Relaxed structures: K3WO3F3

One point defect at a time was put into K3WO3F3: O vacancy; K vacancy (site 2 of 3); W interstitial. The perfect cell has 30 atoms. Its lattice was held, and the atoms relaxed.

A neutral O vacancy in K3WO3F3 (R3), 30-atom cell, relaxed in r2SCAN (doubtful: a reported test of magnetic order or of stability may not show what is said of it):
29
Lattice="-3.115 5.3953 0 3.115 5.3953 0 0 0 -15.2742" pbc="T T T"
K -3.091 5.403 -15.116
F 1.102 2.553 -14.961
F 0.488 5.073 -15.02
F -1.39 3.3 -14.832
K 0.03 7.216 -13.643
K 0.05 3.649 -12.593
O -1.545 5.837 -12.068
O 2.029 6.592 -12.109
O -0.399 9.314 -12.06
W 0.016 0.071 -11.294
K 0.02 7.302 -10.093
F 0.412 1.572 -9.886
F 1.638 5.123 -9.86
F -2.106 4.455 -9.788
K -0.061 3.697 -8.478
O 0.996 7.532 -7.584
K -0.121 0.264 -7.543
O -1.638 7.868 -6.707
W -0.03 7.375 -6.161
F 1.446 6.001 -5.423
K 0.054 3.862 -4.693
F -1.007 6.435 -4.529
F 0.761 8.223 -4.452
K 0.008 10.762 -3.597
K -0.028 7.144 -2.193
O 1.439 3.975 -2.038
O -1.221 4.649 -1.853
O -0.457 1.99 -1.793
W -0.026 3.57 -1.113

A neutral O vacancy in K3WO3F3 (R3), 30-atom cell, relaxed in PBEsol (doubtful: a reported test of magnetic order or of stability may not show what is said of it):
29
Lattice="-3.0981 5.3661 0 3.0981 5.3661 0 0 0 -15.421" pbc="T T T"
K -3.079 5.379 -15.343
F 0.488 5.042 -15.153
F 1.089 2.522 -15.124
F -1.402 3.278 -15.007
K 0.024 7.177 -13.743
K 0.034 3.622 -12.744
O -1.53 5.782 -12.16
O 2.013 6.581 -12.173
O -0.437 9.254 -12.153
W 0.01 0.06 -11.374
K 0.024 7.242 -10.194
F 0.439 1.531 -9.95
F -2.098 4.386 -9.886
F 1.627 5.089 -9.931
K -0.067 3.647 -8.567
O 0.974 7.429 -7.67
K -0.114 0.24 -7.613
O -1.623 7.845 -6.752
W -0.019 7.331 -6.216
F 1.459 5.994 -5.466
K 0.049 3.87 -4.773
F -0.987 6.408 -4.572
F 0.738 8.216 -4.519
K -3.081 5.363 -3.621
K -0.023 7.134 -2.245
O 1.457 3.973 -2.033
O -1.204 4.666 -1.864
O -0.459 1.996 -1.831
W -0.02 3.566 -1.121

A neutral K vacancy (site 2 of 3) in K3WO3F3 (R3), 30-atom cell, spin-polarized, relaxed in r2SCAN:
29
Lattice="-3.115 5.3953 0 3.115 5.3953 0 0 0 -15.2742" pbc="T T T"
F 0.882 2.396 -14.826
F -1.481 3.433 -14.826
F 0.599 4.961 -14.826
K 0 7.194 -13.66
K 0 3.597 -12.558
O -1.555 5.756 -12.005
O 2.023 6.566 -12.005
O -0.468 9.26 -12.005
W 0 0 -11.233
K 0 7.194 -9.991
F 0.503 1.395 -9.778
F -2.158 4.263 -9.778
F 1.656 5.133 -9.778
K 0 3.597 -8.649
K 0 0 -7.369
O -0.437 5.673 -7.117
O 1.535 7.576 -7.117
O -1.098 8.332 -7.117
W 0 7.194 -6.285
F 0.994 6.076 -4.905
F -1.465 6.892 -4.905
F 0.472 8.614 -4.905
K 0 3.597 -4.763
K 0 7.194 -2.721
O -0.616 2.142 -1.798
O 1.568 3.791 -1.798
O -0.952 4.858 -1.798
W 0 3.597 -0.985
K 0 0 -0.175

A neutral K vacancy (site 2 of 3) in K3WO3F3 (R3), 30-atom cell, spin-polarized, relaxed in PBEsol:
29
Lattice="-3.0981 5.3661 0 3.0981 5.3661 0 0 0 -15.421" pbc="T T T"
F 0.841 2.347 -14.947
F -1.486 3.464 -14.947
F 0.645 4.921 -14.947
K 0 7.155 -13.803
K 0 3.577 -12.711
O -1.534 5.72 -12.095
O 2.009 6.544 -12.095
O -0.476 9.2 -12.095
W 0 0 -11.316
K 0 7.155 -10.115
F 0.506 1.393 -9.87
F -2.145 4.232 -9.87
F 1.639 5.108 -9.87
K 0 3.577 -8.704
K 0 0 -7.472
O -0.465 5.638 -7.18
O 1.546 7.51 -7.18
O -1.081 8.316 -7.18
W 0 7.155 -6.349
F 0.971 6.021 -4.967
F -1.468 6.881 -4.967
F 0.496 8.563 -4.967
K 0 3.577 -4.837
K 0 7.155 -2.794
O -0.677 2.146 -1.777
O 1.578 3.707 -1.777
O -0.901 4.879 -1.777
W 0 3.577 -0.962
K 0 0 -0.31
